Relaxed surfaces of Nb3Mo4Ti2 (I4/mmm)

Miller indices refer to the conventional cell with roughly a = 3.2 Å, c = 28.7 Å. A slab's termination, or an adsorbate's site, needn't be the most stable one. Unless it was free, the lattice is the bulk crystal's, which may come from another functional.

A (001) slab with O added as an adsorbate (Mo16Nb12OTi8), relaxed in r2SCAN with the first 20 atoms held:
37
Lattice="6.4165 0 0 0 6.4165 0 0 0 27.3623" pbc="T T F"
Nb 0 0 6.276
Nb 3.208 0 6.276
Nb 0 3.208 6.276
Nb 3.208 3.208 6.276
Mo 1.604 1.604 7.63
Mo 4.812 1.604 7.63
Mo 1.604 4.812 7.63
Mo 4.812 4.812 7.63
Ti 0 0 9.264
Ti 3.208 0 9.264
Ti 0 3.208 9.264
Ti 3.208 3.208 9.264
Mo 1.604 1.604 10.848
Mo 4.812 1.604 10.848
Mo 1.604 4.812 10.848
Mo 4.812 4.812 10.848
Nb 0 0 12.431
Nb 3.208 0 12.431
Nb 0 3.208 12.431
Nb 3.208 3.208 12.431
Mo 1.604 1.604 13.994
Mo 4.813 1.605 14.007
Mo 1.605 4.813 14.007
Mo 4.813 4.813 14.024
Ti 3.226 3.226 15.613
Ti 6.4 3.226 15.613
Ti 3.226 6.4 15.613
Ti 6.401 6.401 15.612
Mo 1.606 1.606 17.078
Mo 4.814 1.606 17.259
Mo 1.606 4.814 17.259
Mo 4.815 4.815 17.284
Nb 0.057 0.057 18.642
Nb 3.16 0.057 18.644
Nb 0.057 3.16 18.644
Nb 3.159 3.159 18.646
O 1.611 1.611 19.286

A (001) slab with O added as an adsorbate (Mo16Nb12OTi8), relaxed in r2SCAN with the first 20 atoms held:
37
Lattice="6.4165 0 0 0 6.4165 0 0 0 27.3623" pbc="T T F"
Nb 0 0 6.276
Nb 3.208 0 6.276
Nb 0 3.208 6.276
Nb 3.208 3.208 6.276
Mo 1.604 1.604 7.63
Mo 4.812 1.604 7.63
Mo 1.604 4.812 7.63
Mo 4.812 4.812 7.63
Ti 0 0 9.264
Ti 3.208 0 9.264
Ti 0 3.208 9.264
Ti 3.208 3.208 9.264
Mo 1.604 1.604 10.848
Mo 4.812 1.604 10.848
Mo 1.604 4.812 10.848
Mo 4.812 4.812 10.848
Nb 0 0 12.431
Nb 3.208 0 12.431
Nb 0 3.208 12.431
Nb 3.208 3.208 12.431
Mo 1.604 1.599 14.013
Mo 4.812 1.602 14.012
Mo 1.604 4.818 14.013
Mo 4.812 4.815 14.012
Ti 3.23 0 15.638
Ti 6.395 0 15.638
Ti 3.232 3.208 15.574
Ti 6.393 3.208 15.574
Mo 1.604 1.599 17.182
Mo 1.604 4.818 17.182
Mo 4.812 1.613 17.262
Mo 4.812 4.803 17.262
Nb 3.227 3.208 18.512
Nb 6.398 3.208 18.512
Nb 0.165 0 18.828
Nb 3.043 0 18.828
O 1.604 0 20.132
